Relaxed structures from a DFT study of the etch step (*Si)2(*SiH)Si(NH2) + HF(g) + H2O(g) → (*Si)2(*SiH)SiF + H2O(g) + NH3(g) (HF replacing NH2, with H2O as the proton's relay) on Si(100)-(2×1), with one NH2 and one H on each dimer, and every NH2 on the same side of the row

They can include metastable forms, forms that only their symmetry keeps from distorting, and reference structures, such as a clean host or a free molecule. Many lattices were held, and may come from another functional. Learned potentials proposed many of the starting structures, and made any amorphous part.

A slab (1 F, 26 H, 3 N and 56 Si atoms), relaxed in r2SCAN+rVV10 with the first 32 atoms held:
86
Lattice="10.8715 0 0 0 10.8715 0 0 0 27.5" pbc="T T F"
H 0.806 0.806 6.005
H 6.239 0.804 6
H 1.912 1.912 6.005
H 7.35 1.914 6
H 3.524 3.524 6.005
H 8.957 3.522 6
H 4.63 4.63 6.005
H 10.068 4.632 6
H 0.804 6.239 6
H 6.242 6.242 6.005
H 7.348 7.348 6.005
H 1.914 7.35 6
H 3.522 8.957 6
H 8.959 8.959 6.005
H 4.632 10.068 6
H 10.066 10.066 6.005
Si 0 0 6.928
Si 5.436 0 6.928
Si 2.718 2.718 6.928
Si 8.154 2.718 6.928
Si 0 5.436 6.928
Si 5.436 5.436 6.928
Si 2.718 8.154 6.928
Si 8.154 8.154 6.928
Si 4.077 1.359 8.287
Si 9.513 1.359 8.287
Si 1.359 4.077 8.287
Si 6.795 4.077 8.287
Si 4.077 6.795 8.287
Si 9.513 6.795 8.287
Si 1.359 9.513 8.287
Si 6.795 9.513 8.287
Si 8.131 0.023 9.642
Si 5.457 2.696 9.642
Si 10.849 2.741 9.641
Si 8.175 5.414 9.641
Si 2.695 5.459 9.643
Si 0.024 8.129 9.64
Si 5.413 8.177 9.641
Si 2.74 10.85 9.641
Si 1.359 1.361 10.916
Si 4.076 4.078 10.92
Si 6.793 6.795 10.916
Si 9.514 9.51 10.912
Si 6.793 1.36 11.078
Si 9.513 4.078 11.075
Si 1.359 6.794 11.08
Si 4.075 9.512 11.076
Si 2.721 2.715 12.239
Si 5.44 5.432 12.237
Si 8.162 8.146 12.229
Si 0.008 10.862 12.227
Si 8.16 2.715 12.472
Si 0.003 5.43 12.477
Si 2.723 8.15 12.476
Si 5.437 10.865 12.473
Si 9.587 1.273 13.705
Si 4.007 1.422 13.721
Si 1.416 3.988 13.73
Si 6.731 4.145 13.72
Si 4.166 6.736 13.727
Si 9.448 6.865 13.721
Si 6.879 9.439 13.709
Si 1.285 9.574 13.72
Si 2.21 0.499 14.932
Si 4.943 3.21 14.93
Si 3.238 4.917 14.898
Si 7.651 5.941 14.933
Si 10.355 8.668 14.93
Si 0.483 2.186 14.965
Si 5.965 7.67 14.966
Si 8.638 10.388 14.955
H 2.585 0.127 16.333
H 5.291 2.863 16.34
H 8.025 5.562 16.333
H 10.734 8.291 16.326
F 2.85 5.31 16.427
N 8.115 0.06 16.511
N 10.825 2.462 16.605
N 5.685 8.203 16.602
H 10.043 3.098 16.713
H 5.106 9.029 16.707
H 8.782 0.593 17.057
H 7.619 10.267 17.093
H 0.667 2.713 17.279
H 5.376 7.504 17.268

A slab (1 F, 26 H, 3 N and 56 Si atoms), relaxed in r2SCAN+rVV10 with the first 32 atoms held:
86
Lattice="10.8715 0 0 0 10.8715 0 0 0 27.5" pbc="T T F"
H 0.806 0.806 6.005
H 6.239 0.804 6
H 1.912 1.912 6.005
H 7.35 1.914 6
H 3.524 3.524 6.005
H 8.957 3.522 6
H 4.63 4.63 6.005
H 10.068 4.632 6
H 0.804 6.239 6
H 6.242 6.242 6.005
H 7.348 7.348 6.005
H 1.914 7.35 6
H 3.522 8.957 6
H 8.959 8.959 6.005
H 4.632 10.068 6
H 10.066 10.066 6.005
Si 0 0 6.928
Si 5.436 0 6.928
Si 2.718 2.718 6.928
Si 8.154 2.718 6.928
Si 0 5.436 6.928
Si 5.436 5.436 6.928
Si 2.718 8.154 6.928
Si 8.154 8.154 6.928
Si 4.077 1.359 8.287
Si 9.513 1.359 8.287
Si 1.359 4.077 8.287
Si 6.795 4.077 8.287
Si 4.077 6.795 8.287
Si 9.513 6.795 8.287
Si 1.359 9.513 8.287
Si 6.795 9.513 8.287
Si 8.131 0.023 9.641
Si 5.457 2.697 9.642
Si 10.849 2.742 9.641
Si 8.175 5.414 9.642
Si 2.695 5.459 9.643
Si 0.023 8.13 9.64
Si 5.412 8.177 9.641
Si 2.741 10.849 9.641
Si 1.36 1.36 10.915
Si 4.076 4.079 10.92
Si 6.793 6.796 10.918
Si 9.513 9.51 10.913
Si 6.794 1.359 11.075
Si 9.513 4.079 11.077
Si 1.36 6.795 11.079
Si 4.074 9.51 11.078
Si 2.724 2.712 12.236
Si 5.439 5.434 12.239
Si 8.159 8.15 12.231
Si 0.01 10.861 12.226
Si 8.159 2.713 12.471
Si 0 5.437 12.478
Si 2.721 8.148 12.48
Si 5.443 10.861 12.47
Si 9.596 1.281 13.702
Si 4.008 1.414 13.716
Si 1.423 3.996 13.721
Si 6.735 4.147 13.718
Si 4.169 6.74 13.734
Si 9.443 6.869 13.725
Si 6.885 9.446 13.717
Si 1.29 9.582 13.723
Si 2.202 0.514 14.927
Si 4.945 3.207 14.919
Si 3.242 4.915 14.9
Si 7.653 5.937 14.939
Si 10.361 8.667 14.938
Si 0.475 2.227 14.957
Si 5.975 7.669 14.969
Si 8.671 10.391 14.96
H 2.584 0.133 16.325
H 5.298 2.855 16.33
H 8.024 5.562 16.337
H 10.731 8.296 16.337
F 2.844 5.288 16.432
N 10.776 2.744 16.504
N 8.363 0.049 16.592
N 5.705 8.178 16.612
H 7.839 0.91 16.692
H 5.136 9.007 16.741
H 10.298 2.058 17.077
H 0.506 3.325 17.073
H 7.971 10.223 17.216
H 5.408 7.471 17.274
